Relaxed surfaces of Sc2C (P-3m1)

Miller indices refer to the conventional cell with roughly a = 3.3 Å, c = 5.7 Å. A slab's termination, or an adsorbate's site, needn't be the most stable one. Unless it was free, the lattice is the bulk crystal's, which may come from another functional.

A (0001) slab (2 C and 4 Sc atoms), relaxed in RPBE:
6
Lattice="3.3579 0 0 -1.6789 2.908 0 0 0 23.069" pbc="T T F"
Sc 1.679 0.969 7.544
C 0 0 8.673
Sc 0 1.939 9.984
Sc 1.679 0.969 13.085
C 0 0 14.396
Sc 0 1.939 15.525

A (0001) slab with O added as an adsorbate (8 C, 1 O and 16 Sc atoms, net moment 1.6 μB), relaxed in RPBE with the first 12 atoms held:
25
Lattice="6.7158 0 0 -3.3579 5.816 0 0 0 23.069" pbc="T T F"
Sc 1.679 0.969 6.294
Sc 5.037 0.969 6.294
Sc 0 3.877 6.294
Sc 3.358 3.877 6.294
C 0 0 7.423
C 3.358 0 7.423
C -1.679 2.908 7.423
C 1.679 2.908 7.423
Sc 0 1.939 8.734
Sc 3.358 1.939 8.734
Sc -1.679 4.847 8.734
Sc 1.679 4.847 8.734
Sc 1.679 0.969 11.794
Sc 5.037 1.023 11.909
Sc -0.046 3.851 11.909
Sc 3.404 3.851 11.909
C 1.679 2.926 13.102
C 0.016 5.807 13.102
C 3.342 5.807 13.102
C -1.679 2.908 13.21
Sc 1.679 4.847 14.221
Sc 0.121 1.869 14.383
Sc 3.236 1.869 14.383
Sc -1.679 4.987 14.383
O 1.679 0.969 15.381

A (0001) slab with N added as an adsorbate (6 C, 1 N and 12 Sc atoms, net moment 2.4 μB), relaxed in RPBE with the first 9 atoms held:
19
Lattice="0 5.816 0 -5.0368 2.908 0 0 0 23.069" pbc="T T F"
Sc -1.679 0.969 6.294
Sc -3.358 3.877 6.294
Sc 0 3.877 6.294
C 0 0 7.423
C -1.679 2.908 7.423
C -3.358 5.816 7.423
Sc -3.358 1.939 8.734
Sc 0 1.939 8.734
Sc -1.679 4.847 8.734
Sc 0 3.877 11.876
Sc -1.679 0.969 11.956
Sc -3.358 3.877 11.956
C 0 0.017 13.123
C -1.694 2.899 13.123
C -3.343 5.807 13.123
Sc 0 2.113 14.394
Sc -1.528 4.76 14.394
Sc -3.509 7.668 14.394
N 0 3.877 15.417
